Relaxed structures from a DFT study of one Re atom on free-standing monolayer 1H-TaS2 with one S vacancy in the upper face

They can include metastable forms and reference structures, such as a clean host or a free molecule. Learned potentials proposed many of the starting structures, and made any amorphous part.

A slab (ReS31Ta16, net moment 2 μB), relaxed in rev-vdW-DF2:
48
Lattice="13.3021 0 0 -6.6511 11.52 0 0 0 17" pbc="T T F"
S 6.635 11.5 6.75
S -1.688 3.086 6.801
S 3.179 11.389 6.854
S -3.286 11.497 6.945
S 1.609 2.912 7.031
S -0.006 5.788 7.049
S 9.889 5.813 7.048
S 6.635 0.018 7.071
S 4.925 2.899 7.092
S 8.221 2.886 7.062
S 3.297 5.724 7.112
S 6.586 5.787 7.112
S -1.669 8.642 7.087
S 1.631 8.577 7.062
S 4.979 8.636 7.112
S 8.208 8.655 7.072
Ta 11.527 1.068 8.081
Ta 1.62 0.907 8.417
Ta 9.948 3.83 8.55
Ta 4.957 0.947 8.615
Ta 8.38 0.939 8.592
Ta -0.08 3.861 8.568
Ta -1.692 6.667 8.609
Ta -3.402 9.644 8.561
Ta 0.047 9.61 8.63
Ta 3.276 9.607 8.595
Ta 6.62 9.822 8.627
Ta 3.273 3.805 8.665
Ta 6.573 3.862 8.669
Ta 1.625 6.681 8.665
Ta 4.915 6.695 8.697
Ta 8.263 6.751 8.652
S 3.216 0.015 10.107
S 10.296 0.028 10.06
Re -0.392 0.899 10.12
S 8.302 2.866 10.142
S 11.574 2.887 10.119
S -1.708 8.656 10.126
S 6.67 0.032 10.171
S 4.925 2.849 10.217
S -0.052 5.725 10.199
S 6.617 5.785 10.236
S 9.925 5.754 10.168
S 1.669 8.633 10.212
S 4.992 8.717 10.167
S 8.235 8.741 10.161
S 1.38 2.655 10.25
S 3.259 5.706 10.25

A slab (ReS31Ta16, net moment 2 μB), relaxed in rev-vdW-DF2:
48
Lattice="13.3021 0 0 -6.6511 11.52 0 0 0 17" pbc="T T F"
S 13.297 0.004 6.791
S 6.651 0.017 7.005
S -1.664 2.92 7.007
S 1.663 2.926 6.98
S 4.984 2.881 7.035
S 8.313 2.882 7.038
S -0.003 5.798 7.03
S 3.339 5.755 7.001
S 6.65 5.767 7.036
S 9.963 5.754 7.006
S -4.956 8.624 6.988
S -1.632 8.625 7.024
S 1.632 8.628 7.031
S 4.95 8.622 6.983
S -3.293 11.501 6.986
S 3.291 11.504 7.007
Ta 1.592 0.929 8.489
Ta 11.719 0.914 8.522
Ta 0.017 3.84 8.542
Ta -3.321 9.598 8.537
Ta 3.337 9.591 8.544
Ta 6.644 9.679 8.495
Ta 5.008 0.953 8.585
Ta 8.287 0.96 8.591
Ta 6.647 3.844 8.607
Ta 3.33 3.865 8.585
Ta 9.964 3.865 8.592
Ta -1.703 6.703 8.589
Ta 1.713 6.693 8.589
Ta 4.971 6.707 8.586
Ta 8.331 6.708 8.587
Ta -0.003 9.647 8.589
S 1.626 2.845 10.116
S -1.623 2.853 10.114
S -0.004 5.763 10.129
S -1.669 8.645 10.131
S 1.66 8.644 10.13
S -5.002 8.702 10.112
S 5.002 8.692 10.119
S -3.385 11.504 10.108
S 3.371 11.506 10.115
S 6.646 0.01 10.179
S 4.965 2.872 10.15
S 8.327 2.874 10.157
S 3.331 5.759 10.179
S 6.648 5.787 10.151
S 9.968 5.763 10.179
Re -6.618 11.506 10.209

A slab (ReS31Ta16, net moment 2 μB), relaxed in rev-vdW-DF2:
48
Lattice="13.3021 0 0 -6.6511 11.52 0 0 0 17" pbc="T T F"
S -6.634 11.497 6.75
S 3.141 11.391 6.799
S -1.613 3.026 6.854
S -4.939 8.569 6.944
S 6.57 0.002 7.046
S 1.644 8.583 7.049
S 4.941 8.622 7.032
S 3.267 0.036 7.072
S 1.67 2.842 7.113
S 4.941 2.876 7.112
S 8.272 2.91 7.062
S 9.963 5.717 7.07
S 0.047 5.771 7.061
S 3.35 5.755 7.111
S 6.612 5.757 7.09
S -1.658 8.596 7.087
Ta 11.497 0.956 8.079
Ta 6.684 9.615 8.415
Ta 8.316 0.942 8.549
Ta 1.464 0.828 8.628
Ta 10.037 3.746 8.592
Ta -0.02 3.834 8.597
Ta -1.638 6.627 8.63
Ta 8.318 6.705 8.614
Ta -3.392 9.596 8.561
Ta 0.038 9.605 8.608
Ta 3.275 9.612 8.568
Ta 4.944 0.94 8.651
Ta 6.601 3.85 8.669
Ta 3.32 3.869 8.697
Ta 1.685 6.724 8.664
Ta 5.001 6.733 8.664
S 9.946 0.007 10.118
S 11.785 2.539 10.058
S 8.329 2.849 10.141
S -1.69 8.623 10.126
S 8.255 8.679 10.105
Re 5.684 11.362 10.117
S 6.639 0 10.167
S 1.608 2.791 10.168
S 4.959 2.848 10.235
S 0.018 5.711 10.214
S 9.968 5.68 10.171
S 6.655 5.782 10.218
S 1.676 8.655 10.197
S 5.052 8.95 10.249
S -3.444 11.489 10.161
S 3.348 5.798 10.25

A slab (ReS31Ta16, net moment 2 μB), relaxed in rev-vdW-DF2:
48
Lattice="13.3021 0 0 -6.6511 11.52 0 0 0 17" pbc="T T F"
Re 1.452 0.84 6.605
S 1.642 3.092 6.988
S -3.155 11.401 6.995
S 11.601 2.867 7.14
S -0.047 5.772 7.126
S -1.676 8.599 7.124
S 8.28 8.625 7.141
S 6.643 0.003 7.19
S 4.994 2.889 7.173
S 8.27 2.875 7.172
S 6.618 5.734 7.176
S 9.909 5.724 7.18
S 3.317 5.763 7.194
S 1.657 8.647 7.185
S 4.93 8.612 7.162
S 3.258 11.495 7.17
S 6.537 11.467 7.96
Ta 4.94 0.987 8.744
Ta 3.306 3.786 8.742
Ta 9.935 3.792 8.747
Ta -0.075 3.904 8.709
Ta -1.718 6.7 8.703
Ta 1.611 6.696 8.718
Ta 8.261 6.721 8.746
Ta -3.303 9.511 8.711
Ta -0.055 9.58 8.719
Ta 8.279 0.997 8.758
Ta 11.307 1.078 8.816
Ta 6.642 3.841 8.753
Ta 5 6.691 8.756
Ta 6.583 9.267 8.814
Ta 3.304 9.59 8.771
Ta 2.04 1.173 8.921
S 4.971 2.878 10.324
S 8.272 2.881 10.334
S 3.281 5.742 10.279
S 6.623 5.733 10.327
S 9.934 5.74 10.279
S -0.06 5.763 10.282
S -1.688 8.594 10.287
S 1.616 8.622 10.288
S -0.043 11.501 10.288
S -1.66 2.894 10.362
S 1.508 2.966 10.362
S -4.98 8.648 10.361
S 4.902 8.607 10.395
S -3.321 11.352 10.367
S 3.243 11.468 10.394

A slab (ReS31Ta16, net moment 2 μB), relaxed in rev-vdW-DF2:
48
Lattice="13.3021 0 0 -6.6511 11.52 0 0 0 17" pbc="T T F"
S -1.618 2.903 6.672
S 8.315 2.898 6.725
S 9.907 5.858 6.714
S 3.318 11.436 6.673
S 6.606 0.005 6.776
S 4.967 2.87 6.834
S -0.013 5.74 6.764
S 6.637 5.798 6.8
S 1.615 8.608 6.768
S -1.721 8.702 6.803
S -5.137 9.114 6.761
S 3.288 5.667 6.856
S 4.968 8.608 6.897
S 3.352 0.056 7.001
S 1.541 2.541 7.056
Re -5.698 11.447 7.38
Ta 11.618 0.952 8.08
Ta 9.977 3.903 8.232
Ta 8.295 0.956 8.268
Ta 6.636 3.84 8.33
Ta -1.715 6.738 8.295
Ta 8.268 6.799 8.33
Ta -0.005 9.61 8.348
Ta 3.247 9.558 8.349
Ta -0.045 3.885 8.366
Ta 1.645 6.706 8.353
Ta 4.967 6.665 8.421
Ta 5.114 1.027 8.477
Ta 3.374 3.774 8.477
Ta -3.31 9.61 8.458
Ta 6.575 9.348 8.643
Ta 2.232 1.15 9.165
S 0.011 0.06 9.584
S 10.037 0.022 9.791
S 11.611 2.812 9.789
S 8.396 2.886 9.825
S 9.936 5.758 9.843
S 6.79 0.004 9.947
S 6.707 5.748 9.91
S -0.063 5.79 9.896
S -1.627 8.582 9.925
S 1.615 8.62 9.92
S 5.096 2.935 10.03
S 3.287 5.744 9.96
S -4.948 8.606 10.06
S 4.797 8.58 10.062
S 1.561 3.15 10.21
S -2.967 11.318 10.328

A slab (ReS31Ta16, net moment 2 μB), relaxed in rev-vdW-DF2:
48
Lattice="13.3021 0 0 -6.6511 11.52 0 0 0 17" pbc="T T F"
S 5.094 8.278 6.75
Re 4.927 10.533 6.731
S 9.7 0.26 6.769
S 1.671 2.927 7.039
S -1.688 2.998 6.992
S -4.889 8.568 6.996
S 1.662 8.641 7.01
S -3.28 11.511 7.041
S 6.593 0.022 7.098
S 4.996 2.888 7.087
S 8.261 2.958 7.098
S 3.312 5.705 7.097
S 6.687 5.679 7.092
S -3.316 5.767 7.136
S 0.017 5.76 7.071
S -1.65 8.649 7.08
S 0.054 0.037 7.802
Ta 11.319 1.137 8.493
Ta 6.644 9.239 8.482
Ta 3.322 9.611 8.519
Ta 8.272 1.011 8.628
Ta 1.941 1.121 8.642
Ta -0.012 3.859 8.628
Ta 5.011 6.667 8.622
Ta 1.67 6.761 8.63
Ta -3.301 9.588 8.632
Ta 0.049 9.593 8.633
Ta 4.962 1.006 8.67
Ta 3.349 3.797 8.668
Ta 6.629 3.834 8.697
Ta 9.955 3.824 8.674
Ta -1.613 6.736 8.65
Ta 8.289 6.704 8.67
S 4.974 8.65 10.12
S 3.318 11.511 10.13
S 6.65 0.002 10.195
S -1.607 2.836 10.197
S 8.303 2.883 10.243
S 0.031 5.745 10.204
S -3.304 5.778 10.206
S 3.324 5.764 10.19
S 6.641 5.759 10.242
S -4.999 8.714 10.188
S -1.656 8.666 10.2
S 1.709 8.666 10.191
S 1.621 2.892 10.254
S 4.979 2.88 10.269
S -3.337 11.484 10.256

A slab (ReS31Ta16, net moment 2 μB), relaxed in rev-vdW-DF2:
48
Lattice="13.3021 0 0 -6.6511 11.52 0 0 0 17" pbc="T T F"
S 3.125 11.42 6.748
S -1.588 3.127 6.797
S 4.808 8.523 6.756
S -4.74 8.587 6.801
S 8.22 2.881 6.958
S 6.599 5.69 6.971
S -3.288 5.781 6.965
S 0.051 5.803 7.031
S 1.627 8.622 7.017
S -1.599 8.659 7.029
S 3.282 0.029 7.118
S 6.592 0.024 7.061
S 1.662 2.832 7.118
S 4.912 2.842 7.12
S 3.315 5.705 7.064
S 0 0.005 7.297
Ta 11.26 1.159 8.059
Ta 6.64 9.187 8.072
Ta 8.311 0.998 8.54
Ta 9.923 3.836 8.47
Ta 5.015 6.71 8.549
Ta 8.297 6.677 8.475
Ta 3.339 9.608 8.488
Ta 6.661 3.844 8.6
Ta 0.015 3.894 8.574
Ta -1.618 6.744 8.577
Ta 1.698 6.742 8.623
Ta -3.262 9.588 8.572
Ta 0.034 9.624 8.621
Ta 4.995 0.931 8.693
Ta 3.303 3.864 8.692
Ta 1.674 0.967 8.801
Re 5.96 11.135 9.551
S 11.618 2.837 9.965
S 8.27 8.638 9.966
S 10.182 0.012 10.054
S 8.336 2.881 10.117
S 9.968 5.749 10.055
S 6.658 5.782 10.117
S 1.744 8.691 10.146
S 5.1 8.826 10.061
S 6.729 0.013 10.189
S 4.981 2.881 10.21
S 0.009 5.776 10.168
S 3.37 5.823 10.192
S -1.643 8.635 10.167
S 1.575 2.895 10.252
S -3.359 11.438 10.252

A slab (ReS31Ta16, net moment 2 μB), relaxed in rev-vdW-DF2:
48
Lattice="13.3021 0 0 -6.6511 11.52 0 0 0 17" pbc="T T F"
S 8.151 2.747 6.19
S -3.303 5.928 6.251
S 4.907 8.502 6.32
S 3.178 11.378 6.28
S 6.587 5.721 6.385
S -1.666 8.618 6.434
S 8.265 8.639 6.375
S -3.254 11.505 6.419
S -0.032 11.453 6.433
S 4.976 2.862 6.453
S 3.27 5.67 6.517
S 1.616 8.512 6.452
S 1.596 2.948 6.655
S -0.026 5.55 6.683
S 0.231 0.045 6.852
S 11.684 2.8 7.204
Ta 9.619 3.971 7.528
Re 11.492 0.444 7.721
Ta 8.308 0.868 7.924
Ta 8.232 6.684 7.912
Ta 3.298 9.523 7.941
Ta 6.469 9.451 7.869
Ta 5.025 0.968 8.033
Ta 6.647 3.814 7.964
Ta -1.673 6.745 8.015
Ta 4.982 6.668 8.005
Ta -0.005 9.541 8.014
Ta -3.365 9.563 7.981
Ta 2.034 1.061 8.079
Ta 3.394 3.784 8.108
Ta 1.677 6.68 8.102
Ta 0.129 3.822 8.556
S 9.951 5.675 9.402
Ta 10.783 2.281 9.457
S 8.426 2.843 9.49
S 6.667 5.733 9.535
S 8.205 8.679 9.482
S 0.066 11.489 9.548
S 5.119 2.852 9.618
S 3.362 5.731 9.636
S -1.703 8.632 9.574
S 1.681 8.638 9.59
S 4.955 8.602 9.558
S 3.375 11.461 9.568
S -3.248 11.412 9.653
S 1.913 2.765 9.834
S -0.047 5.906 9.754
S -0.902 3.098 10.81

A slab (ReS31Ta16, net moment 2 μB), relaxed in rev-vdW-DF2:
48
Lattice="13.3021 0 0 -6.6511 11.52 0 0 0 17" pbc="T T F"
S -6.327 11.339 6.373
S 4.975 8.415 6.722
S 3.06 11.463 6.658
S 3.387 -0.001 6.781
S 8.353 8.477 6.8
S 6.647 0.055 6.931
S -1.649 8.581 6.891
S 1.608 8.562 6.863
S 1.555 2.941 6.962
S 3.308 5.638 6.965
S 6.621 5.634 6.961
S -0.04 5.731 7.012
S 4.936 2.889 7.055
S 8.388 2.879 7.101
S 9.99 5.647 7.059
Re 11.818 0.221 7.612
S 11.662 2.707 7.592
Ta 1.586 0.893 8.227
Ta 6.592 9.525 8.196
Ta 3.413 9.551 8.241
Ta -3.358 9.62 8.347
Ta 0.001 9.624 8.434
Ta 4.943 0.91 8.506
Ta 8.331 0.918 8.536
Ta 1.693 6.7 8.498
Ta 4.947 6.659 8.484
Ta 8.252 6.667 8.493
Ta -1.687 6.755 8.546
Ta 3.191 3.806 8.603
Ta 6.646 3.82 8.623
Ta 0.061 4.01 8.746
Ta 9.9 3.898 8.83
Ta 12.369 1.427 9.681
S 10.28 0.018 9.805
S 1.744 8.738 9.936
S 5.037 8.685 9.898
S 8.221 8.752 9.891
S -3.499 11.49 9.918
S -1.709 8.732 9.996
S 4.897 2.821 10.109
S 3.316 5.756 10.11
S 6.595 5.771 10.107
S -0.005 11.508 10.052
S 1.39 2.497 10.174
S 8.273 2.785 10.235
S -3.396 5.964 10.17
S 0.038 5.959 10.17
S -1.75 3.447 10.627

A slab (ReS31Ta16, net moment 2 μB), relaxed in rev-vdW-DF2:
48
Lattice="13.3021 0 0 -6.6511 11.52 0 0 0 17" pbc="T T F"
S -5.903 11.277 6.382
S 1.676 2.901 6.941
S 4.929 8.986 6.868
S 3.557 0.022 6.997
S 3.388 5.808 7.034
S -4.897 8.492 6.993
S 4.993 2.918 7.131
S 9.984 5.618 7.135
S 0.01 5.711 7.059
S 6.638 5.771 7.104
S -1.599 8.594 7.094
S 1.639 8.668 7.125
S 6.685 0.059 7.196
S 8.299 2.879 7.232
S 9.693 0.007 7.258
S 11.677 2.518 7.262
Re 5.349 11.467 7.3
Ta 1.667 0.881 8.295
Ta 6.774 9.537 8.458
Ta 0.007 3.808 8.617
Ta 3.284 3.881 8.599
Ta -1.68 6.655 8.639
Ta 1.699 6.699 8.603
Ta 4.996 6.881 8.589
Ta -3.31 9.614 8.569
Ta 5.016 0.996 8.718
Ta 6.636 3.866 8.725
Ta 8.324 6.681 8.654
Ta -0.009 9.634 8.703
Ta 3.313 9.575 8.715
Ta 9.951 3.759 8.81
Ta 8.206 1.069 8.909
Ta 11.14 1.112 9.35
S 3.176 0.022 10.079
S 1.591 2.696 10.056
S 4.883 2.951 10.232
S 0.045 5.751 10.169
S 3.379 5.799 10.153
S 6.583 5.866 10.195
S -1.702 8.605 10.177
S 1.632 8.585 10.224
S -4.981 8.736 10.155
S 5.114 8.769 10.177
S -3.34 5.782 10.259
S 8.23 2.998 10.41
S -0.135 11.497 10.36
S -1.522 3.059 10.497
S 3.063 11.335 10.618

A slab (ReS31Ta16, net moment 2 μB), relaxed in rev-vdW-DF2:
48
Lattice="13.3021 0 0 -6.6511 11.52 0 0 0 17" pbc="T T F"
S 1.618 2.893 6.672
S 4.993 2.89 6.727
S 3.397 5.846 6.718
S -3.32 11.422 6.671
S 8.345 2.863 6.835
S 0.023 5.727 6.761
S 6.67 5.794 6.799
S -1.614 8.598 6.766
S 1.732 8.692 6.799
S 5.142 9.1 6.761
S 0.049 11.512 6.782
S 10.026 5.663 6.861
S -4.962 8.601 6.893
S 9.954 0.047 7.001
S 11.774 2.525 7.056
Re 5.7 11.435 7.377
Ta 1.696 0.949 8.086
Ta 3.33 3.887 8.233
Ta 5.001 0.949 8.266
Ta 6.676 3.835 8.329
Ta 1.713 6.737 8.296
Ta 5.035 6.796 8.328
Ta -3.233 9.546 8.348
Ta 0.018 9.585 8.346
Ta 0.049 3.878 8.369
Ta -1.615 6.696 8.357
Ta 8.342 6.657 8.42
Ta 8.19 1.02 8.478
Ta 9.941 3.768 8.475
Ta 3.324 9.6 8.459
Ta 6.74 9.339 8.638
Ta 11.076 1.14 9.162
S -0.005 0.052 9.581
S 3.269 0.009 9.795
S 1.695 2.803 9.795
S 4.914 2.877 9.823
S 3.371 5.749 9.839
S 6.6 5.743 9.907
S 0.076 5.777 9.905
S -1.612 8.614 9.923
S 1.638 8.577 9.928
S -0.133 11.51 9.939
S 8.214 2.931 10.027
S -3.277 5.738 9.957
S -4.791 8.575 10.064
S 4.959 8.6 10.06
S -1.556 3.139 10.211
S 2.97 11.315 10.329

A slab (ReS31Ta16, net moment 2 μB), relaxed in rev-vdW-DF2:
48
Lattice="13.3021 0 0 -6.6511 11.52 0 0 0 17" pbc="T T F"
S -0.923 3.279 6.149
S 1.858 2.748 7.22
S -0.017 5.927 7.278
S 10.074 0.054 7.356
S 3.365 5.709 7.384
S 4.958 8.508 7.36
S 8.336 8.528 7.424
S -1.629 8.629 7.405
S 1.7 8.643 7.397
S 6.674 11.355 7.36
S -3.284 11.468 7.376
S 6.735 0.024 7.465
Ta 10.806 2.434 7.52
S 5.061 2.819 7.492
S 6.67 5.668 7.484
S 8.397 2.838 7.606
S 9.997 5.614 7.628
Ta 0.076 3.839 8.514
Ta 1.581 0.928 8.795
Ta 1.699 6.689 8.909
Ta 6.565 9.452 8.877
Re 11.786 0.567 9.017
Ta 5.027 0.877 9.023
Ta 3.312 3.805 8.951
Ta 4.995 6.633 9.006
Ta -1.654 6.755 8.987
Ta -3.311 9.578 8.952
Ta 0.045 9.603 8.978
Ta 3.367 9.601 8.958
Ta 8.393 0.836 9.105
Ta 6.637 3.826 9.125
Ta 8.252 6.658 9.072
Ta 9.621 3.988 9.554
S 11.688 2.769 9.888
S 1.5 2.822 10.324
S -0.013 5.595 10.359
S 3.147 0 10.469
S 3.272 5.699 10.526
S 1.699 8.576 10.507
S 4.978 8.589 10.53
S -1.645 8.655 10.542
S 8.238 8.73 10.517
S 4.898 2.809 10.574
S 3.507 11.412 10.623
S 0.022 11.45 10.608
S 6.588 5.743 10.654
S -3.303 5.975 10.775
S 8.173 2.681 10.851

A slab (ReS31Ta16, net moment 2 μB), relaxed in rev-vdW-DF2:
48
Lattice="13.3021 0 0 -6.6511 11.52 0 0 0 17" pbc="T T F"
S -0.9 3.099 6.191
S 1.914 2.763 7.164
S -0.046 5.907 7.244
S -3.249 11.412 7.345
S 5.119 2.852 7.38
S 3.362 5.731 7.363
S -1.703 8.632 7.424
S 1.682 8.638 7.409
S 4.956 8.603 7.441
S 3.374 11.461 7.43
Ta 10.782 2.28 7.541
S 8.426 2.844 7.508
S 6.667 5.733 7.463
S 8.204 8.68 7.517
S 0.066 11.49 7.45
S 9.952 5.675 7.596
Ta 0.13 3.822 8.442
Ta 2.032 1.059 8.921
Ta 3.393 3.783 8.89
Ta 1.677 6.68 8.896
Ta 5.024 0.967 8.965
Ta 6.646 3.814 9.035
Ta -1.672 6.745 8.983
Ta 4.982 6.668 8.993
Ta -0.006 9.541 8.984
Ta -3.365 9.563 9.018
Ta 8.308 0.868 9.075
Ta 8.232 6.684 9.086
Ta 3.298 9.523 9.057
Ta 6.468 9.454 9.131
Re 11.493 0.444 9.277
Ta 9.618 3.97 9.471
S 11.683 2.8 9.794
S 0.23 0.046 10.155
S 1.595 2.947 10.343
S -0.027 5.55 10.315
S 4.975 2.862 10.545
S 3.27 5.669 10.481
S 1.616 8.512 10.546
S 6.587 5.721 10.613
S -1.666 8.619 10.565
S 8.265 8.639 10.623
S -3.254 11.505 10.58
S -0.033 11.453 10.565
S -3.303 5.928 10.747
S 4.906 8.502 10.679
S 3.178 11.378 10.718
S 8.15 2.746 10.809

A slab (ReS31Ta16, net moment 2 μB), relaxed in rev-vdW-DF2:
48
Lattice="13.3021 0 0 -6.6511 11.52 0 0 0 17" pbc="T T F"
S -0.971 3.24 6.119
S 9.791 0.081 7.275
S 1.866 2.63 7.26
S -0.035 5.925 7.29
Ta 10.762 2.311 7.441
S 3.412 5.753 7.413
S 1.709 8.618 7.434
S 5.056 2.792 7.479
S -1.693 8.615 7.545
S 5.33 9.78 7.477
S -3.352 11.386 7.51
S -0.006 11.484 7.498
S 8.363 2.863 7.616
S 6.673 5.751 7.597
S 9.965 5.617 7.698
S 8.293 8.556 7.709
Ta 0.144 3.807 8.433
Re 11.711 0.291 8.885
Ta 3.341 3.79 8.931
Ta 1.709 6.656 8.939
Ta 1.668 0.839 9.008
Ta 0.027 9.569 9.046
Ta 3.276 9.626 9.011
Ta 8.276 0.831 9.115
Ta 5.001 0.881 9.072
Ta 6.59 3.778 9.134
Ta -1.656 6.695 9.064
Ta 4.96 6.497 9.165
Ta 8.272 6.642 9.246
Ta -3.324 9.558 9.178
Ta 6.715 9.577 9.402
Ta 9.623 3.905 9.557
S 11.69 2.667 9.684
S 1.542 2.839 10.352
S 0.015 5.502 10.356
S 4.88 2.806 10.61
S 3.235 5.612 10.6
S 1.691 8.522 10.564
S 4.916 8.502 10.561
S 3.417 11.461 10.592
S 0.019 0.027 10.701
S 3.276 0.007 10.659
S -1.585 8.573 10.652
S -0.019 11.43 10.66
S 6.59 5.659 10.77
S -4.902 8.538 10.843
S 8.131 2.703 10.881
S -3.228 5.83 10.856

A slab (ReS31Ta16, net moment 2 μB), relaxed in rev-vdW-DF2:
48
Lattice="13.3021 0 0 -6.6511 11.52 0 0 0 17" pbc="T T F"
S -3.142 11.428 6.748
S 1.572 3.141 6.799
S -4.831 8.533 6.758
S 4.719 8.588 6.804
S 6.69 0.026 7.045
S 5.061 2.884 6.953
S 6.686 5.699 6.959
S -0.066 5.817 7.028
S 3.263 5.794 6.955
S -1.644 8.627 7.02
S 1.58 8.666 7.026
S 10.004 0.037 7.127
S 8.375 2.847 7.12
S 11.62 2.836 7.127
S 9.968 5.717 7.05
S 13.285 0.013 7.29
Ta 2.021 1.17 8.053
Ta 6.639 9.199 8.074
Ta 4.984 1.002 8.536
Ta 3.372 3.859 8.468
Ta 4.991 6.668 8.468
Ta 8.273 6.715 8.543
Ta -3.356 9.617 8.485
Ta -0.04 3.913 8.572
Ta 6.615 3.858 8.594
Ta -1.713 6.74 8.623
Ta 1.608 6.752 8.579
Ta -0.041 9.631 8.621
Ta 3.24 9.596 8.572
Ta 8.265 0.929 8.686
Ta 9.981 3.897 8.687
Ta 11.621 0.968 8.818
Re -5.987 11.154 9.545
S 3.103 0.024 10.046
S 1.675 2.857 9.954
S 5.006 8.635 9.959
S 4.95 2.887 10.112
S 3.316 5.762 10.059
S 6.626 5.79 10.112
S -1.764 8.7 10.139
S 8.178 8.838 10.057
S 6.551 0.019 10.196
S 8.305 2.886 10.199
S -0.025 5.789 10.171
S 9.908 5.838 10.197
S 1.622 8.645 10.172
S -1.603 2.908 10.252
S 3.329 11.453 10.251

A slab (ReS31Ta16, net moment 2 μB), relaxed in rev-vdW-DF2:
48
Lattice="13.3021 0 0 -6.6511 11.52 0 0 0 17" pbc="T T F"
S 2.967 11.318 6.672
S -1.558 3.142 6.789
S -4.793 8.58 6.935
S 4.956 8.603 6.939
S 8.212 2.935 6.974
S -3.28 5.742 7.044
S 6.598 5.747 7.092
S 0.073 5.781 7.095
S -1.616 8.617 7.077
S 1.635 8.58 7.072
S -0.136 11.514 7.062
S 3.267 0.013 7.205
S 1.693 2.807 7.204
S 4.911 2.881 7.176
S 3.368 5.753 7.16
S -0.008 0.055 7.419
Ta 11.074 1.143 7.837
Ta 6.736 9.342 8.362
Ta 8.189 1.024 8.522
Ta 9.939 3.771 8.525
Ta 3.322 9.604 8.54
Ta 0.047 3.881 8.632
Ta -1.618 6.7 8.643
Ta 8.338 6.663 8.579
Ta 4.997 0.954 8.734
Ta 6.672 3.839 8.671
Ta 1.711 6.74 8.703
Ta 5.032 6.799 8.672
Ta -3.237 9.55 8.652
Ta 0.016 9.589 8.653
Ta 3.328 3.892 8.767
Ta 1.694 0.953 8.914
Re 5.698 11.438 9.623
S 11.772 2.528 9.944
S 9.952 0.051 9.998
S 10.022 5.667 10.139
S -4.964 8.605 10.107
S 8.343 2.868 10.163
S 0.02 5.731 10.239
S 6.668 5.797 10.201
S -1.617 8.602 10.234
S 1.73 8.697 10.2
S 5.139 9.104 10.24
S 0.047 11.516 10.217
S 1.617 2.897 10.328
S 4.991 2.894 10.274
S 3.395 5.851 10.282
S -3.322 11.426 10.328

A slab (S31Ta16), relaxed in rev-vdW-DF2:
47
Lattice="13.3021 0 0 -6.6511 11.52 0 0 0 17" pbc="T T F"
S 6.655 0.008 6.949
S -1.637 2.889 6.904
S 1.645 2.881 6.906
S 5.008 2.897 6.891
S 8.296 2.897 6.891
S 0.005 5.739 6.914
S 6.652 5.745 6.892
S -3.325 5.762 6.949
S 3.331 5.763 6.946
S -4.974 8.665 6.912
S -1.676 8.654 6.915
S 1.689 8.656 6.914
S 4.984 8.664 6.908
S -3.333 11.504 6.911
S 3.335 11.503 6.904
Ta 4.976 1.021 8.482
Ta 8.338 1.025 8.48
Ta 1.931 1.113 8.541
Ta 11.383 1.114 8.523
Ta 0.01 3.835 8.497
Ta 3.368 3.799 8.48
Ta 6.653 3.845 8.483
Ta 9.937 3.795 8.48
Ta -1.632 6.735 8.478
Ta 1.642 6.738 8.477
Ta 5.05 6.713 8.481
Ta 8.26 6.71 8.483
Ta 6.658 9.301 8.544
Ta -3.316 9.601 8.5
Ta 0.008 9.575 8.478
Ta 3.34 9.605 8.499
S 0.003 0.005 9.384
S 6.657 0.008 10.009
S -3.324 5.76 10.009
S 3.33 5.763 10.01
S -1.673 2.932 10.097
S 1.68 2.934 10.108
S 5.014 2.901 10.071
S 8.29 2.9 10.072
S 6.651 5.737 10.072
S 0.005 5.752 10.051
S -4.947 8.608 10.108
S -1.664 8.647 10.053
S 1.677 8.649 10.051
S 4.955 8.607 10.109
S -3.271 11.511 10.106
S 3.281 11.514 10.098
